Relaxed crystal structures

CuBi (Pmma), relaxed in r2SCAN:
{"group": "Pmma", "cell": {"a": 5.134, "b": 4.248, "c": 8.255}, "sites": [["Cu", "2a", 0, 0, 0], ["Cu", "2f", 0.25, 0.5, 0.0746], ["Bi", "2e", 0.25, 0, 0.3013], ["Bi", "2f", 0.25, 0.5, 0.7503]]}

CuSb (Pmma), relaxed in r2SCAN:
{"group": "Pmma", "cell": {"a": 4.977, "b": 4.2, "c": 8.105}, "sites": [["Cu", "2a", 0, 0, 0], ["Cu", "2f", 0.25, 0.5, 0.0795], ["Sb", "2e", 0.25, 0, 0.2944], ["Sb", "2f", 0.25, 0.5, 0.7562]]}

CuHg (P4/nmm), relaxed in r2SCAN:
{"group": "P4/nmm", "origin": 2, "cell": {"a": 3.118, "c": 6.812}, "sites": [["Cu", "2c", 0.25, 0.25, 0.0858], ["Hg", "2c", 0.25, 0.25, 0.6692]]}

CuAs (P63/mmc), relaxed in r2SCAN:
{"group": "P6_3/mmc", "cell": {"a": 3.831, "c": 4.968}, "sites": [["Cu", "2a", 0, 0, 0], ["As", "2c", "1/3", "2/3", 0.25]]}

CuSb (P21/m), relaxed in r2SCAN:
{"group": "P2_1/m", "cell": {"a": 4.254, "b": 5.007, "c": 8.084, "beta": 93.84}, "sites": [["Cu", "2a", 0, 0, 0], ["Cu", "2e", 0.511, 0.25, 0.0799], ["Sb", "2e", 0.0248, 0.25, 0.2938], ["Sb", "2e", 0.5678, 0.25, 0.7569]]}

CuSb (P-3m1), relaxed in r2SCAN:
{"group": "P-3m1", "cell": {"a": 3.585, "c": 7.907}, "sites": [["Cu", "2d", "1/3", "2/3", 0.0801], ["Sb", "2d", "1/3", "2/3", 0.7185]]}
